Relaxed point defects in Ag2Mo2O7 (P21/c)

Each is one defect in a periodic cell, named by the atoms that it adds and removes. Nearby atoms may have rearranged, and its site needn't be the most stable one. Unless it was free, the lattice is the bulk crystal's, which may come from another functional.

Ag in place of one O atom (Ag25Mo24O83, charge -2, atomic moments summing to 0.9 μB), loosely relaxed in r2SCAN:
132
Lattice="-8.8825 0 7.4154 -9.4169 0 -7.3644 0 -13.1524 0" pbc="T T T"
Mo -9.804 -1.727 -6.844
Ag -9.949 -5.293 -6.606
O -8.98 -12.731 -6.256
O -10.289 -8.174 -6.135
O -7.682 -4.998 -5.665
Mo -7.052 -6.536 -5.096
O -9.9 -2.082 -5.14
O -11.308 -6.009 -4.77
O -7.01 -1.148 -4.665
Mo -10.418 -8.171 -4.392
O -12.181 -8.413 -4.15
O -8.635 -7.157 -4.248
Ag -10.396 -11.915 -4.061
O -6.163 -8.349 -4.098
Ag -8.062 -3.212 -4.128
O -9.7 -9.685 -3.886
Ag -7.331 -10.194 -3.572
O -11.955 -3.465 -3.375
O -5.804 -3.467 -3.41
Ag -11.11 -1.289 -3.332
Ag -12.837 -10.427 -3.222
O -8.073 -12.308 -3.128
O -9.485 -4.78 -3.096
Ag -5.133 -1.239 -3.11
O -13.008 -6.017 -2.977
O -6.939 -5.963 -2.982
Mo -11.252 -4.967 -2.845
Mo -5.137 -4.959 -2.841
O -14.373 -11.962 -2.74
O -5.438 -11.588 -2.53
O -10.358 -7.126 -2.49
O -4.277 -7.104 -2.445
O -8.621 -1.912 -2.299
O -15.173 -1.396 -2.161
Mo -14.609 -6.687 -2.147
Mo -8.527 -6.621 -2.141
O -2.914 -1.578 -2.13
Mo -8.17 -0.311 -1.813
O -14.018 -8.201 -1.57
O -7.948 -8.182 -1.612
Mo -2.28 -0.042 -1.587
Mo -14.475 -13.124 -1.432
Ag -10.684 -12.628 -1.447
O -11.498 -9.893 -1.312
O -12.749 -0.599 -1.163
Ag -9.2 -10.155 -1.123
O -11.372 -4.944 -1.099
O -5.286 -4.89 -1.102
O -6.358 -0.653 -1.122
Mo -5.625 -11.553 -0.785
O -3.82 -12.564 -0.689
Ag -5.668 -7.844 -0.69
O -14.612 -5.68 -0.728
O -2.417 -5.677 -0.679
O -8.499 -5.629 -0.72
O -16.111 -12.49 -0.579
O -7.393 -11.406 -0.644
O -1.386 -11.37 -0.55
Ag -11.783 -7.712 -0.55
O -4.959 -10.02 -0.29
Ag -15.632 -3.624 -0.188
O -1.076 -3.142 -0.222
O -13.612 -11.26 -0.097
Ag -9.524 -3.574 -0.108
Ag -3.411 -3.575 -0.148
O -17.285 -10.029 -0.028
O -13.346 -3.163 0.116
Mo -11.835 -10.898 0.184
Ag -2.67 -9.609 0.243
Ag -14.998 -9.577 0.319
O -16.905 -1.854 0.299
O -10.884 -1.804 0.318
O -8.384 -0.628 0.262
O -7.234 -3.13 0.378
O -2.159 -0.711 0.539
O -4.719 -1.898 0.604
O -14.408 -0.623 0.585
Mo -12.656 -1.665 0.658
Mo -6.486 -1.589 0.691
O -9.939 -7.33 0.83
Ag -6.607 -5.369 0.778
Ag -12.747 -5.34 0.809
O -15.957 -7.524 0.895
O -3.759 -7.51 0.863
O -5.501 -12.541 1.08
O -6.943 -7.949 1.204
O -11.673 -12.631 1.315
Mo -3.691 -13.089 1.406
O -11.06 -10.001 1.439
O -13.137 -8.209 1.358
Mo -9.804 -0.053 1.401
Mo -16.034 -0.005 1.454
O -4.349 -4.972 1.744
O -3.019 -11.559 1.914
O -10.524 -4.89 1.851
O -9.035 -11.817 2.073
O -15.401 -11.667 2.078
Mo -9.891 -6.464 2.306
Mo -3.733 -6.513 2.273
O -12.734 -1.774 2.404
O -6.775 -1.314 2.407
O -8.059 -5.911 2.645
O -14.109 -6 2.656
O -9.805 -1.199 2.707
Mo -7.122 -8.147 2.925
O -3.739 -0.876 2.871
Ag -13.107 -11.92 3.004
Ag -6.839 -11.961 3.076
Mo -13.245 -8.163 3.104
O -5.306 -7.152 3.143
O -8.906 -8.32 3.161
O -11.45 -7.16 3.178
O -6.459 -9.685 3.288
Ag -10.954 -3.051 3.508
Ag -4.859 -2.929 3.529
Ag -10.131 -10.201 3.649
O -12.611 -9.647 3.697
O -8.625 -3.434 4.126
O -12.241 -4.761 4.348
O -6.149 -4.724 4.268
O -11.132 -12.225 4.393
O -9.735 -5.968 4.449
Ag -7.983 -1.192 4.371
Mo -7.917 -4.96 4.525
O -8.312 -11.331 4.943
O -7.028 -7.177 4.853
Mo -11.289 -6.633 5.289
O -10.686 -8.18 5.806
O -9.326 -0.51 6.122
O -8.021 -5.071 6.277
Mo -8.482 -11.514 6.665
Ag -8.416 -7.808 6.712

Ag in place of one Mo atom (Ag25Mo23O84, charge -5), loosely relaxed in r2SCAN:
132
Lattice="-8.8825 0 7.4154 -9.4169 0 -7.3644 0 -13.1524 0" pbc="T T T"
Ag -9.884 -5.117 -6.598
Mo -9.71 -1.554 -6.616
O -9.211 -12.72 -6.459
O -10.253 -8.259 -6.077
O -7.651 -4.926 -5.595
Ag -6.946 -13.022 -5.178
Mo -7.028 -6.491 -5.1
O -9.84 -1.709 -4.87
O -11.29 -6.057 -4.796
Ag -10.163 -11.948 -4.531
Mo -10.407 -8.178 -4.338
Ag -7.647 -10.385 -4.187
O -8.601 -7.135 -4.238
O -12.176 -8.442 -4.108
O -6.068 -8.266 -4.134
Ag -8.076 -3.059 -3.99
O -9.666 -9.623 -3.737
Ag -13.472 -10.281 -3.484
O -11.98 -3.53 -3.504
O -5.741 -3.434 -3.522
O -9.465 -4.745 -3.154
Ag -5.139 -1.051 -3.156
O -7.408 -1.009 -3.232
O -12.982 -6.075 -2.997
O -6.894 -5.892 -2.979
Ag -11.325 -1.23 -2.986
O -14.48 -12.294 -2.869
Mo -11.232 -4.973 -2.907
Mo -5.054 -4.897 -2.927
O -8.731 -12.075 -2.667
O -11.6 -11.568 -2.633
O -5.663 -11.556 -2.459
O -10.319 -7.101 -2.463
O -4.196 -7.063 -2.486
Mo -14.581 -6.706 -2.153
Mo -8.466 -6.565 -2.145
O -3.036 -1.656 -2.016
O -9.388 -1.769 -1.864
O -15.125 -1.655 -1.936
Mo -8.322 -0.352 -1.74
O -14.032 -8.255 -1.56
O -7.848 -8.073 -1.561
Mo -2.373 -0.093 -1.547
Mo -14.59 -0.067 -1.358
O -11.377 -4.904 -1.17
O -5.198 -4.807 -1.179
O -12.635 -0.582 -1.162
O -6.429 -0.546 -0.975
Mo -11.707 -11.636 -0.885
O -16.157 -12.515 -0.755
O -10.076 -12.665 -0.65
Mo -5.711 -11.531 -0.727
O -1.472 -11.379 -0.687
Ag -11.72 -7.896 -0.677
Ag -5.605 -7.874 -0.7
O -14.556 -5.702 -0.745
O -8.499 -5.562 -0.726
O -2.325 -5.615 -0.749
O -3.914 -12.578 -0.63
O -13.486 -11.394 -0.627
O -7.413 -11.242 -0.383
O -11.06 -10.08 -0.339
O -4.907 -10.024 -0.267
Ag -15.539 -3.575 -0.253
Ag -9.54 -3.466 -0.196
Ag -3.39 -3.437 -0.222
O -17.333 -10.072 -0.101
Ag -14.808 -9.662 0.222
Ag -2.648 -9.67 0.214
Ag -8.843 -9.641 0.203
O -13.325 -3.18 0.211
O -1.18 -3 0.157
O -7.186 -3.129 0.366
O -16.956 -2.033 0.426
O -8.32 -0.646 0.427
O -10.897 -1.807 0.523
O -14.29 -0.572 0.605
O -2.231 -0.628 0.575
Ag -6.544 -5.339 0.698
O -4.739 -1.827 0.667
Mo -12.706 -1.614 0.731
O -3.699 -7.551 0.828
O -9.83 -7.505 0.847
Ag -12.654 -5.338 0.763
Mo -6.518 -1.566 0.775
O -15.968 -7.424 0.864
O -11.692 -12.56 1.166
O -5.539 -12.518 1.221
O -6.947 -8.225 1.237
Mo -9.894 -13.102 1.349
O -13.004 -8.122 1.28
Mo -3.714 -13.05 1.463
O -10.391 -4.965 1.709
O -4.347 -5.044 1.703
O -9.192 -11.595 1.95
O -3.042 -11.498 1.946
O -14.976 -10.944 1.981
Mo -3.714 -6.564 2.251
Mo -9.801 -6.505 2.262
O -12.741 -1.687 2.501
O -6.741 -1.425 2.527
O -14.061 -5.952 2.617
O -7.95 -6.032 2.582
O -9.81 -0.998 2.758
Ag -13.172 -11.813 2.869
O -3.674 -0.874 2.908
Mo -7.1 -8.228 2.978
Mo -13.185 -8.123 3.023
Ag -7.003 -12.011 3.113
O -5.281 -7.232 3.113
O -11.376 -7.107 3.141
O -8.873 -8.419 3.217
Ag -10.911 -2.924 3.44
O -6.397 -9.722 3.492
O -12.448 -9.583 3.596
Ag -4.849 -2.866 3.581
Ag -10.183 -10.305 3.815
O -8.541 -3.485 3.94
O -6.075 -4.793 4.223
O -12.156 -4.707 4.254
O -11.371 -12.325 4.391
O -9.645 -5.977 4.366
Ag -8.032 -1.209 4.42
Mo -7.852 -4.976 4.473
O -8.413 -11.475 4.898
O -7.01 -7.173 4.869
Mo -11.229 -6.599 5.243
O -10.616 -8.129 5.792
O -9.444 -0.613 6.095
O -7.993 -4.964 6.219
Mo -8.526 -11.594 6.683
Ag -8.397 -7.851 6.766

Ag in place of one Mo atom (Ag25Mo23O84, charge -4, atomic moments summing to 0.9 μB), loosely relaxed in r2SCAN:
132
Lattice="-8.8825 0 7.4154 -9.4169 0 -7.3644 0 -13.1524 0" pbc="T T T"
Ag -9.895 -5.136 -6.614
Mo -9.718 -1.555 -6.601
O -9.193 -12.708 -6.43
O -10.251 -8.222 -6.099
O -7.649 -4.975 -5.639
Ag -6.952 -13.118 -5.213
Mo -7.018 -6.515 -5.105
O -9.872 -1.685 -4.856
O -11.299 -6.047 -4.792
Ag -10.221 -11.942 -4.533
Mo -10.403 -8.18 -4.358
O -8.597 -7.145 -4.241
Ag -7.599 -10.457 -4.124
O -12.169 -8.444 -4.123
O -6.051 -8.312 -4.108
Ag -8.097 -3.05 -3.977
O -9.656 -9.639 -3.799
Ag -13.489 -10.268 -3.498
O -11.988 -3.529 -3.488
O -5.764 -3.463 -3.548
O -7.411 -0.975 -3.259
O -9.466 -4.742 -3.159
Ag -5.149 -1.146 -3.11
O -12.987 -6.08 -2.99
O -6.887 -5.925 -3.002
Ag -11.358 -1.223 -2.985
O -14.49 -12.293 -2.863
Mo -11.231 -4.973 -2.907
Mo -5.058 -4.914 -2.937
O -8.741 -12.045 -2.699
O -11.628 -11.533 -2.621
O -5.633 -11.546 -2.516
O -10.317 -7.111 -2.477
O -4.195 -7.072 -2.488
Mo -8.468 -6.582 -2.153
Mo -14.582 -6.71 -2.149
O -3.009 -1.65 -2.026
O -15.132 -1.657 -1.93
O -9.384 -1.725 -1.875
Mo -8.331 -0.312 -1.746
O -14.045 -8.26 -1.556
O -7.853 -8.085 -1.556
Mo -2.35 -0.097 -1.541
Mo -14.592 -0.069 -1.359
O -11.372 -4.918 -1.167
O -5.205 -4.809 -1.191
O -12.643 -0.55 -1.149
O -6.437 -0.539 -1.012
Mo -11.72 -11.6 -0.876
Mo -5.704 -11.529 -0.769
O -2.332 -5.613 -0.754
O -10.091 -12.631 -0.658
O -3.908 -12.571 -0.655
O -16.145 -12.524 -0.724
O -1.44 -11.349 -0.661
Ag -11.728 -7.858 -0.651
Ag -5.608 -7.856 -0.693
O -14.57 -5.705 -0.741
O -8.491 -5.562 -0.746
O -13.512 -11.352 -0.604
O -7.411 -11.242 -0.453
O -11.067 -10.054 -0.336
O -4.914 -10.026 -0.302
Ag -15.543 -3.575 -0.249
Ag -9.549 -3.461 -0.198
Ag -3.4 -3.447 -0.208
O -17.25 -10.075 -0.046
Ag -2.654 -9.653 0.213
Ag -8.83 -9.638 0.206
O -13.318 -3.161 0.222
O -1.186 -2.995 0.172
Ag -14.824 -9.736 0.268
O -7.203 -3.109 0.346
O -8.32 -0.61 0.406
O -16.956 -2.035 0.474
O -10.892 -1.78 0.518
O -4.748 -1.809 0.633
O -14.281 -0.554 0.622
O -2.229 -0.605 0.569
Ag -6.556 -5.322 0.696
Mo -12.699 -1.602 0.745
O -9.827 -7.5 0.841
O -3.707 -7.544 0.83
Ag -12.664 -5.329 0.763
Mo -6.528 -1.551 0.755
O -15.926 -7.506 0.891
O -11.696 -12.53 1.183
O -5.554 -12.501 1.178
O -6.944 -8.224 1.236
Mo -9.891 -13.074 1.348
O -13.023 -8.21 1.295
Mo -3.732 -13.042 1.445
O -10.401 -4.966 1.711
O -4.359 -5.037 1.705
O -9.181 -11.571 1.944
O -3.072 -11.488 1.938
O -14.914 -11 1.999
Mo -3.721 -6.555 2.252
Mo -9.806 -6.505 2.259
O -12.731 -1.665 2.516
O -6.744 -1.409 2.506
O -14.054 -5.988 2.605
O -7.956 -6.031 2.58
O -9.797 -0.972 2.75
O -3.702 -0.869 2.885
Ag -13.168 -11.872 2.974
Mo -13.175 -8.164 3.04
Mo -7.1 -8.226 2.976
Ag -7.003 -12.007 3.115
O -5.284 -7.23 3.118
O -11.384 -7.126 3.132
O -8.873 -8.418 3.214
Ag -10.894 -2.929 3.426
O -6.396 -9.72 3.49
O -12.441 -9.618 3.628
Ag -4.858 -2.869 3.573
Ag -10.145 -10.288 3.857
O -8.547 -3.48 3.94
O -6.079 -4.789 4.227
O -12.165 -4.712 4.24
O -11.331 -12.312 4.402
O -9.653 -5.976 4.358
Ag -8.022 -1.21 4.421
Mo -7.856 -4.973 4.471
O -8.381 -11.462 4.938
O -7.012 -7.169 4.87
Mo -11.229 -6.601 5.24
O -10.613 -8.129 5.791
O -9.422 -0.599 6.117
O -8.003 -4.966 6.215
Mo -8.506 -11.578 6.721
Ag -8.377 -7.86 6.759

Mo in place of one O atom (Ag24Mo25O83, charge +2, atomic moments summing to 1.8 μB), loosely relaxed in r2SCAN:
132
Lattice="-8.8825 0 7.4154 -9.4169 0 -7.3644 0 -13.1524 0" pbc="T T T"
Ag -9.817 -5.291 -6.687
Mo -9.856 -1.621 -6.639
O -8.964 -12.592 -6.219
O -10.239 -8.235 -6.237
O -7.516 -5.043 -5.834
Mo -6.939 -6.563 -5.234
O -11.259 -6.004 -4.886
O -9.984 -1.658 -4.899
Mo -10.329 -8.162 -4.502
O -7.13 -0.949 -4.473
Ag -10.342 -11.909 -4.395
O -8.552 -7.155 -4.394
O -6.047 -8.499 -4.162
O -12.095 -8.372 -4.175
O -9.633 -9.658 -3.928
Ag -8.143 -2.978 -3.867
O -5.759 -3.479 -3.709
Ag -13.444 -10.17 -3.573
Ag -7.411 -10.264 -3.548
O -11.862 -3.461 -3.546
O -9.372 -4.749 -3.19
O -12.943 -5.949 -3.057
O -6.853 -5.945 -3.132
Mo -5.102 -4.923 -3.011
Ag -11.335 -1.216 -2.972
O -14.559 -12.31 -2.895
O -8.499 -12.316 -2.877
Mo -11.171 -4.927 -2.943
Ag -5.317 -1.312 -2.841
O -10.273 -7.088 -2.581
O -5.64 -11.587 -2.467
O -11.642 -11.373 -2.543
O -4.273 -7.073 -2.412
Mo -8.443 -6.57 -2.257
Mo -14.511 -6.605 -2.172
O -2.968 -1.55 -2.047
O -15.02 -1.665 -1.906
O -9.188 -1.643 -1.859
O -7.814 -8.137 -1.776
O -13.841 -8.088 -1.543
Mo -2.359 -0.015 -1.46
Ag -11.595 -8.684 -1.36
Mo -14.532 -0.059 -1.432
Mo -8.507 -0.094 -1.41
O -5.274 -4.705 -1.293
O -11.304 -4.787 -1.209
O -6.672 -0.593 -1.097
Ag -9.165 -9.795 -0.999
O -12.639 -0.444 -0.984
Mo -11.872 -11.503 -0.79
O -8.436 -5.691 -0.768
O -14.518 -5.527 -0.809
O -2.349 -5.507 -0.78
Mo -5.763 -11.534 -0.716
O -16.126 -12.6 -0.601
O -3.943 -12.56 -0.612
O -10.079 -12.466 -0.624
O -13.645 -11.276 -0.569
Ag -5.683 -7.795 -0.586
O -7.531 -11.308 -0.537
O -1.375 -11.316 -0.511
O -5.035 -10.035 -0.251
O -17.184 -10.06 -0.163
Ag -15.612 -3.531 -0.221
Ag -9.594 -3.53 -0.147
Ag -3.483 -3.505 -0.118
Ag -2.719 -9.585 0.172
O -1.145 -3.106 0.174
Ag -14.839 -9.61 0.258
O -7.367 -3.074 0.412
O -13.164 -3.109 0.51
O -16.956 -1.822 0.538
O -4.842 -1.805 0.563
O -2.233 -0.596 0.61
Ag -12.658 -5.411 0.716
Ag -6.584 -5.285 0.701
O -14.422 -0.609 0.681
O -8.3 -0.433 0.701
O -15.79 -7.607 0.79
O -3.717 -7.512 0.799
O -10.846 -1.465 0.792
Mo -6.612 -1.565 0.851
Mo -12.69 -1.515 0.921
Mo -10.959 -9.949 1.118
O -5.648 -12.545 1.16
O -10.093 -8.106 1.157
O -11.729 -11.985 1.309
O -6.946 -8.26 1.283
Mo -16.039 -13.108 1.53
Mo -3.809 -13.079 1.474
Mo -9.943 -12.957 1.537
O -10.453 -5.376 1.524
O -9.53 -10.998 1.706
O -12.609 -9.14 1.721
O -4.366 -4.996 1.656
O -3.166 -11.544 1.99
O -15.378 -11.583 2.053
Mo -3.676 -6.501 2.207
Mo -9.815 -6.757 2.329
O -13.976 -6.199 2.543
O -8.003 -6.127 2.553
O -6.685 -1.521 2.599
O -12.81 -1.376 2.646
O -3.761 -0.919 2.9
Ag -7.054 -11.939 3.015
Mo -7.004 -8.249 3.01
O -5.234 -7.192 3.12
O -9.648 -0.428 3.084
Ag -13.186 -11.926 3.165
O -11.431 -7.322 3.241
O -8.763 -8.465 3.402
Mo -13.163 -8.351 3.376
Ag -4.79 -2.988 3.447
O -6.266 -9.74 3.512
O -8.622 -3.497 3.765
Ag -10.813 -2.963 3.925
O -6.115 -4.725 4.128
Ag -10.167 -10.078 4.173
O -12.191 -4.793 4.176
O -9.722 -5.998 4.269
Mo -7.871 -4.966 4.347
O -12.653 -9.644 4.356
O -11.259 -12.125 4.566
Ag -7.947 -1.334 4.555
O -8.331 -11.485 4.908
O -6.92 -7.113 4.889
Mo -11.274 -6.551 5.262
O -10.648 -8.061 5.851
O -8.062 -4.909 6.079
O -9.393 -0.539 6.267
Mo -8.484 -11.537 6.653
Ag -8.332 -7.805 6.672

Mo in place of one O atom (Ag24Mo25O83, charge +4), loosely relaxed in r2SCAN:
132
Lattice="-8.8825 0 7.4154 -9.4169 0 -7.3644 0 -13.1524 0" pbc="T T T"
Ag -9.969 -5.383 -6.605
Mo -9.815 -1.517 -6.48
O -8.747 -12.381 -6.296
O -10.317 -8.225 -6.087
O -7.747 -5.029 -5.652
Mo -7.101 -6.576 -5.116
O -10.055 -1.066 -4.806
O -11.374 -6.028 -4.734
Ag -10.372 -11.877 -4.435
Mo -10.513 -8.225 -4.337
O -7.132 -0.495 -4.295
O -6.118 -8.385 -4.177
O -8.66 -7.268 -4.25
Ag -8.223 -3.291 -4.193
O -12.297 -8.391 -4.134
O -9.914 -9.773 -3.822
Ag -7.372 -10.048 -3.612
O -5.923 -3.488 -3.469
Ag -13.625 -10.029 -3.303
O -11.867 -3.438 -3.341
Ag -4.87 -1.448 -3.208
O -9.492 -4.885 -3.082
O -14.494 -12.25 -3.013
O -6.964 -6.035 -3
O -13.089 -5.942 -2.975
Mo -11.269 -4.993 -2.858
Mo -5.209 -4.971 -2.885
O -8.421 -11.836 -2.845
Ag -11.273 -1.25 -2.809
O -5.626 -11.509 -2.469
O -10.381 -7.234 -2.474
O -4.285 -7.115 -2.477
O -8.933 -1.876 -2.52
Mo -7.832 -0.52 -2.403
Mo -8.53 -6.716 -2.158
Mo -14.668 -6.588 -2.129
O -15.123 -1.613 -2.134
O -2.838 -1.627 -1.963
O -7.92 -8.273 -1.625
O -14.039 -8.121 -1.577
Mo -14.494 -0.079 -1.599
O -10.659 -12.15 -1.415
O -6.157 -0.945 -1.441
Mo -2.249 -0.081 -1.435
O -11.405 -5.03 -1.104
O -5.337 -4.904 -1.145
O -12.723 -0.532 -1.123
Mo -8.749 -12.005 -0.968
O -13.501 -11.143 -0.825
Mo -5.45 -11.423 -0.735
O -8.5 -5.749 -0.722
O -14.686 -5.579 -0.715
O -2.412 -5.607 -0.738
O -15.969 -12.556 -0.631
O -3.867 -12.537 -0.632
O -1.275 -11.316 -0.557
Ag -11.796 -7.779 -0.636
Ag -5.676 -7.752 -0.629
O -17.107 -9.977 -0.495
O -4.701 -9.925 -0.39
O -7.276 -11.021 -0.285
O -8.298 -0.624 -0.327
Mo -11.9 -11.529 -0.177
Ag -9.615 -3.716 -0.241
Ag -15.724 -3.579 -0.066
Ag -3.409 -3.642 -0.068
O -7.255 -3.158 0.002
O -13.091 -3.082 0.068
Ag -14.889 -9.51 0.217
Ag -2.529 -9.508 0.242
O -11.17 -10.035 0.29
Ag -8.91 -9.315 0.264
Mo -6.503 -1.655 0.313
O -10.627 -1.651 0.603
O -2.27 -0.594 0.628
O -1.105 -3.072 0.669
O -4.83 -2.003 0.717
Mo -12.643 -1.587 0.749
O -14.414 -0.795 0.734
O -3.799 -7.455 0.844
Ag -12.813 -5.351 0.794
Ag -6.643 -5.372 0.775
O -16.906 -1.785 0.814
O -15.994 -7.53 0.858
O -9.972 -7.364 0.867
O -5.641 -12.64 1.017
O -9.396 -12.093 1.191
O -12.108 -12.584 1.261
O -13.089 -8.216 1.28
O -7.009 -8.169 1.267
Mo -3.805 -13.112 1.525
Mo -15.875 -12.947 1.463
Mo -9.353 -0.683 1.568
O -15.104 -11.441 1.819
O -4.418 -4.943 1.768
O -10.513 -4.84 1.782
O -7.562 -1.275 1.91
O -3.21 -11.601 2.128
Mo -3.801 -6.502 2.283
Mo -9.909 -6.395 2.299
O -12.573 -1.906 2.456
O -14.152 -6.031 2.619
O -8.061 -5.965 2.602
Ag -6.992 -11.905 2.907
O -3.842 -0.987 2.907
Mo -13.211 -8.163 3.02
Mo -7.178 -8.167 3.017
O -5.376 -7.157 3.144
O -11.479 -7.094 3.149
Ag -13.065 -11.885 3.221
O -8.954 -8.366 3.22
O -9.86 -0.926 3.177
Ag -4.764 -3.112 3.425
O -6.512 -9.69 3.52
O -12.503 -9.649 3.573
Ag -10.903 -3.12 3.635
O -8.62 -3.407 3.913
Ag -10.213 -10.042 4.139
O -12.32 -4.745 4.308
O -6.183 -4.713 4.255
O -9.764 -5.912 4.385
Mo -7.951 -4.919 4.493
O -11.174 -12.222 4.573
Ag -7.917 -1.39 4.679
O -8.303 -11.741 4.815
O -7.097 -7.083 4.886
Mo -11.337 -6.599 5.252
O -10.676 -8.13 5.771
O -8.119 -4.85 6.231
O -9.321 -0.617 6.421
Mo -8.396 -11.518 6.555
Ag -8.468 -7.745 6.763

Mo in place of one O atom (Ag24Mo25O83, charge +6), loosely relaxed in r2SCAN:
132
Lattice="-8.8825 0 7.4154 -9.4169 0 -7.3644 0 -13.1524 0" pbc="T T T"
Ag -9.864 -5.221 -6.699
Mo -9.821 -1.6 -6.655
O -8.897 -12.631 -6.241
O -10.165 -8.722 -5.928
O -7.748 -5 -5.552
Ag -10.356 -11.289 -5.172
Mo -7.041 -6.508 -5.038
O -11.184 -6.247 -5.011
O -9.998 -1.766 -4.947
Ag -7.595 -9.917 -4.628
Mo -10.515 -7.924 -4.431
O -7.074 -0.881 -4.36
O -8.634 -7.332 -4.188
O -6.045 -8.386 -4.129
O -12.13 -8.516 -4.05
Ag -8.147 -3.133 -3.913
Ag -13.533 -10.156 -3.415
O -9.79 -9.75 -3.406
O -11.897 -3.459 -3.371
O -5.897 -3.506 -3.339
O -12.899 -5.971 -3.1
O -9.477 -4.83 -3.1
O -6.945 -6.059 -2.953
Ag -5.132 -1.37 -3.017
Ag -11.288 -1.207 -3.043
O -14.522 -12.304 -2.875
Mo -5.15 -4.988 -2.808
Mo -11.23 -4.92 -2.706
O -5.455 -11.362 -2.629
O -4.211 -7.162 -2.45
O -11.514 -11.656 -2.4
O -10.401 -7.096 -2.415
O -9.044 -1.506 -2.311
O -8.048 -11.572 -2.151
Mo -14.524 -6.611 -2.169
Mo -8.525 -6.671 -2.075
Mo -9.775 -10.884 -2.04
O -15.08 -1.715 -2.039
O -3.032 -1.377 -1.981
O -13.856 -8.138 -1.651
Mo -2.209 -13.081 -1.49
O -8.016 -8.244 -1.514
Mo -14.58 -0.168 -1.485
Mo -8.505 -0.178 -1.412
O -6.523 -0.351 -1.178
O -5.296 -4.983 -1.078
O -12.646 -0.361 -1.055
Mo -5.573 -11.809 -0.988
O -11.294 -4.735 -0.997
Ag -5.614 -8.056 -0.736
O -8.489 -5.677 -0.671
O -14.475 -5.643 -0.74
O -2.37 -5.643 -0.696
O -16.095 -12.642 -0.65
O -9.95 -12.401 -0.553
O -3.794 -12.131 -0.591
O -10.9 -10.112 -0.562
Ag -11.684 -7.78 -0.551
Mo -12.023 -11.642 -0.496
O -1.252 -11.269 -0.494
O -13.653 -11.099 -0.461
O -6.236 -10.441 -0.193
Ag -3.391 -3.577 -0.234
O -17.041 -10.062 -0.108
Ag -15.641 -3.677 -0.033
O -7.174 -3.006 0.008
O -1.098 -3.035 0.043
Ag -2.698 -9.566 0.096
Ag -9.457 -3.571 0.113
Ag -14.827 -9.318 0.221
O -13.227 -3.173 0.241
Ag -8.571 -9.571 0.382
O -4.631 -1.822 0.466
O -10.821 -1.611 0.536
O -8.289 -0.623 0.53
O -16.894 -1.821 0.584
O -2.191 -0.501 0.596
O -14.367 -0.683 0.657
O -3.791 -7.637 0.823
Ag -6.662 -5.305 0.78
Mo -12.634 -1.677 0.814
Mo -6.394 -1.648 0.759
O -15.995 -7.474 0.926
O -9.853 -7.518 0.929
Ag -12.682 -5.385 0.892
O -5.608 -12.75 1.192
O -11.713 -12.37 1.236
O -12.998 -8.233 1.316
O -6.924 -8.129 1.293
Mo -9.817 -13.113 1.528
Mo -3.767 -13.11 1.546
Mo -15.978 -0.056 1.541
O -4.296 -5.017 1.624
O -10.452 -4.954 1.784
O -15.317 -11.64 1.948
O -9.142 -11.558 1.959
O -3.226 -11.541 2.105
Mo -3.768 -6.554 2.184
Mo -9.832 -6.49 2.327
O -6.602 -1.878 2.459
O -12.665 -1.776 2.544
O -14.123 -6.002 2.662
O -7.98 -6.002 2.653
O -3.706 -0.959 2.941
Ag -13.075 -11.871 3.026
Ag -6.942 -11.856 2.952
Mo -7.09 -8.175 3.039
O -9.766 -0.876 2.969
Mo -13.151 -8.197 3.076
O -5.257 -7.158 3.096
O -11.402 -7.135 3.197
O -8.852 -8.402 3.273
O -6.356 -9.676 3.511
Ag -4.733 -3.117 3.472
O -12.434 -9.68 3.598
Ag -10.904 -3.017 3.718
Ag -10.128 -10.099 3.923
O -8.614 -3.458 4.021
O -6.095 -4.769 4.252
O -9.681 -5.975 4.426
O -12.265 -4.743 4.365
Ag -7.888 -1.298 4.397
O -11.127 -12.117 4.488
Mo -7.872 -4.953 4.506
O -8.25 -11.363 4.884
O -6.922 -7.154 4.906
Mo -11.247 -6.629 5.295
O -10.582 -8.148 5.866
O -9.318 -0.482 6.168
O -7.973 -4.977 6.255
Mo -8.358 -11.498 6.608
Ag -8.406 -7.823 6.777
